Relaxed structures: Fm-3m PbS(100) on P-3m1 Ba5Ta4O15(0001)

5 cells of PbS(100) on 3 of Ba5Ta4O15(0001), with [001] along [11-20]; the film is strained by +1.0% and −2.8% in the plane and +0.5% along its normal. The learned potential PET-MAD placed the film on the substrate, for up to three pairs of terminations. DFT then relaxed up to 6 Å on each side of the interface, with the rest of the substrate held and the rest of the film rigid, and the same atoms of each slab alone.

The strained slab of Fm-3m PbS(100) alone (40 Pb and 40 S atoms), relaxed in r2SCAN+rVV10:
80
Lattice="5.779 0 0 -2.8895 15.0143 0 0 0 34.56" pbc="T T F"
Pb 1.621 1.949 6.852
S 4.513 1.864 6.915
S 1.628 4.87 6.915
Pb 4.504 4.951 6.854
S -1.266 7.873 6.914
Pb 1.621 7.955 6.854
S 1.623 10.876 6.911
Pb -1.27 10.958 6.851
S -1.264 13.879 6.912
Pb 1.623 13.961 6.854
S 1.624 1.898 9.643
S 4.514 4.901 9.643
S 1.627 7.902 9.643
S -1.261 10.908 9.642
S 1.626 13.909 9.642
Pb 4.512 1.908 9.694
Pb 1.621 4.911 9.695
Pb -1.265 7.915 9.695
Pb 1.626 10.918 9.693
Pb -1.266 13.921 9.694
Pb 1.621 1.916 12.802
S 4.51 1.916 12.802
S 1.621 4.918 12.802
Pb 4.51 4.918 12.802
S -1.269 7.921 12.802
Pb 1.62 7.921 12.802
Pb -1.269 10.924 12.802
S 1.621 10.924 12.802
S -1.269 13.927 12.802
Pb 1.62 13.927 12.802
S 1.621 1.916 15.789
Pb 4.51 1.916 15.789
Pb 1.621 4.918 15.789
S 4.51 4.918 15.789
Pb -1.269 7.921 15.789
S 1.62 7.921 15.789
S -1.269 10.924 15.789
Pb 1.621 10.924 15.789
Pb -1.269 13.927 15.789
S 1.62 13.927 15.789
Pb 1.621 1.916 18.775
S 4.51 1.916 18.775
S 1.621 4.918 18.775
Pb 4.51 4.918 18.775
S -1.269 7.921 18.775
Pb 1.62 7.921 18.775
Pb -1.269 10.924 18.775
S 1.621 10.924 18.775
S -1.269 13.927 18.775
Pb 1.62 13.927 18.775
S 1.621 1.916 21.762
Pb 4.51 1.916 21.762
Pb 1.621 4.918 21.762
S 4.51 4.918 21.762
Pb -1.269 7.921 21.762
S 1.62 7.921 21.762
S -1.269 10.924 21.762
Pb 1.621 10.924 21.762
Pb -1.269 13.927 21.762
S 1.62 13.927 21.762
Pb 1.624 1.915 24.87
S 4.516 1.906 24.92
S 1.626 4.909 24.92
Pb 4.514 4.918 24.87
S -1.263 7.912 24.92
Pb 1.624 7.921 24.87
Pb -1.265 10.924 24.87
S 1.626 10.915 24.92
S -1.263 13.918 24.92
Pb 1.624 13.927 24.87
S 1.624 1.895 27.652
Pb 4.51 1.912 27.709
Pb 1.621 4.915 27.709
S 4.514 4.898 27.652
Pb -1.269 7.918 27.709
S 1.624 7.901 27.652
S -1.265 10.903 27.652
Pb 1.62 10.921 27.709
Pb -1.269 13.924 27.709
S 1.624 13.906 27.652
